Relaxed structures: Rb2NaMnH6

One point defect at a time was put into Rb2NaMnH6: Mn vacancy; Rb vacancy. The perfect cell has 60 atoms. Its lattice was held, and the atoms relaxed.

Rb2NaMnH6 (P-3m1), spin-polarized, relaxed in r2SCAN:
{"group": "P-3m1", "cell": {"a": 6.006, "c": 5.585}, "sites": [["H", "6i", 0.1318, 0.2635, 0.6727], ["Mn", "1b", 0, 0, 0.5], ["Na", "1a", 0, 0, 0], ["Rb", "2d", "1/3", "2/3", 0.317]]}

Rb2NaMnH6 (P-3m1), spin-polarized, relaxed in r2SCAN+rVV10:
{"group": "P-3m1", "cell": {"a": 5.936, "c": 5.532}, "sites": [["H", "6i", 0.1336, 0.2672, 0.6738], ["Mn", "1b", 0, 0, 0.5], ["Na", "1a", 0, 0, 0], ["Rb", "2d", "1/3", "2/3", 0.308]]}

A neutral Mn vacancy in Rb2NaMnH6 (P-3m1), 60-atom cell, spin-polarized, relaxed in r2SCAN:
{"group": "P-31m", "cell": {"a": 10.403, "c": 11.169}, "sites": [["H", "6k", 0, 0.129, 0.0848], ["H", "6k", 0, 0.2023, 0.6569], ["H", "12l", 0.202, 0.5354, 0.0851], ["H", "12l", 0.202, 0.5406, 0.5855], ["Mn", "1a", 0, 0, 0], ["Mn", "2c", "1/3", "2/3", 0], ["Mn", "2d", "1/3", "2/3", 0.5], ["Na", "2e", 0, 0, 0.2766], ["Na", "4h", "1/3", "2/3", 0.2483], ["Rb", "6k", 0, 0.3112, 0.4168], ["Rb", "6k", 0, 0.3307, 0.8915]]}

A neutral Mn vacancy in Rb2NaMnH6 (P-3m1), 60-atom cell, spin-polarized, relaxed in PBEsol:
{"group": "P-31m", "cell": {"a": 10.293, "c": 11.261}, "sites": [["H", "6k", 0, 0.1307, 0.084], ["H", "6k", 0, 0.2045, 0.6578], ["H", "12l", 0.1985, 0.5414, 0.5849], ["H", "12l", 0.2014, 0.5355, 0.0843], ["Mn", "1a", 0, 0, 0], ["Mn", "2c", "1/3", "2/3", 0], ["Mn", "2d", "1/3", "2/3", 0.5], ["Na", "2e", 0, 0, 0.275], ["Na", "4h", "1/3", "2/3", 0.2505], ["Rb", "6k", 0, 0.3124, 0.4216], ["Rb", "6k", 0, 0.3262, 0.8901]]}

A neutral Mn vacancy in Rb2NaMnH6 (P-3m1), 60-atom cell, spin-polarized, relaxed in r2SCAN+rVV10:
{"group": "P-31m", "cell": {"a": 10.281, "c": 11.064}, "sites": [["H", "6k", 0, 0.1305, 0.0858], ["H", "6k", 0, 0.2039, 0.6561], ["H", "12l", 0.1999, 0.5394, 0.5861], ["H", "12l", 0.2002, 0.5334, 0.0857], ["Mn", "1a", 0, 0, 0], ["Mn", "2c", "1/3", "2/3", 0], ["Mn", "2d", "1/3", "2/3", 0.5], ["Na", "2e", 0, 0, 0.2777], ["Na", "4h", "1/3", "2/3", 0.2482], ["Rb", "6k", 0, 0.3122, 0.4137], ["Rb", "6k", 0, 0.3319, 0.8904]]}

A neutral Rb vacancy in Rb2NaMnH6 (P-3m1), 60-atom cell, spin-polarized, relaxed in r2SCAN:
{"group": "P31m", "cell": {"a": 10.403, "c": 11.169}, "sites": [["H", "3c", 0, 0.1995, 0.1686], ["H", "3c", 0, 0.2208, 0.6623], ["H", "3c", 0, 0.4687, 0.3308], ["H", "3c", 0, 0.4767, 0.8415], ["H", "6d", 0.1309, 0.4817, 0.6635], ["H", "6d", 0.1314, 0.3363, 0.3373], ["H", "6d", 0.1314, 0.4618, 0.1605], ["H", "6d", 0.132, 0.3518, 0.8332], ["Mn", "3c", 0, 0.3338, 0.2492], ["Mn", "3c", 0, 0.3503, 0.7493], ["Na", "3c", 0, 0.3171, 0.9984], ["Na", "3c", 0, 0.3479, 0.4989], ["Rb", "1a", 0, 0, 0.3442], ["Rb", "2b", "1/3", "2/3", 0.3395], ["Rb", "2b", "1/3", "2/3", 0.8491], ["Rb", "3c", 0, 0.6666, 0.1553], ["Rb", "3c", 0, 0.6878, 0.6707]]}

A neutral Rb vacancy in Rb2NaMnH6 (P-3m1), 60-atom cell, spin-polarized, relaxed in PBEsol:
{"group": "P31m", "cell": {"a": 10.293, "c": 11.261}, "sites": [["H", "3c", 0, 0.1993, 0.1683], ["H", "3c", 0, 0.2206, 0.6637], ["H", "3c", 0, 0.4685, 0.3303], ["H", "3c", 0, 0.4784, 0.8409], ["H", "6d", 0.1314, 0.3356, 0.3362], ["H", "6d", 0.1316, 0.4619, 0.1612], ["H", "6d", 0.132, 0.483, 0.6638], ["H", "6d", 0.1326, 0.3536, 0.8326], ["Mn", "3c", 0, 0.3336, 0.249], ["Mn", "3c", 0, 0.3517, 0.7491], ["Na", "3c", 0, 0.3182, 0.9975], ["Na", "3c", 0, 0.348, 0.4996], ["Rb", "1a", 0, 0, 0.3411], ["Rb", "2b", "1/3", "2/3", 0.3365], ["Rb", "2b", "1/3", "2/3", 0.8436], ["Rb", "3c", 0, 0.6663, 0.1585], ["Rb", "3c", 0, 0.6892, 0.6758]]}

A neutral Rb vacancy in Rb2NaMnH6 (P-3m1), 60-atom cell, spin-polarized, relaxed in r2SCAN+rVV10:
{"group": "P31m", "cell": {"a": 10.281, "c": 11.064}, "sites": [["H", "3c", 0, 0.1965, 0.1694], ["H", "3c", 0, 0.2177, 0.6613], ["H", "3c", 0, 0.4703, 0.331], ["H", "3c", 0, 0.4759, 0.8433], ["H", "6d", 0.133, 0.4627, 0.1594], ["H", "6d", 0.1331, 0.4823, 0.6635], ["H", "6d", 0.1333, 0.3362, 0.338], ["H", "6d", 0.1338, 0.3491, 0.8332], ["Mn", "3c", 0, 0.3333, 0.2492], ["Mn", "3c", 0, 0.3484, 0.7495], ["Na", "3c", 0, 0.3124, 0.9982], ["Na", "3c", 0, 0.3478, 0.4991], ["Rb", "1a", 0, 0, 0.3504], ["Rb", "2b", "1/3", "2/3", 0.3433], ["Rb", "2b", "1/3", "2/3", 0.8554], ["Rb", "3c", 0, 0.6656, 0.1507], ["Rb", "3c", 0, 0.6852, 0.6651]]}
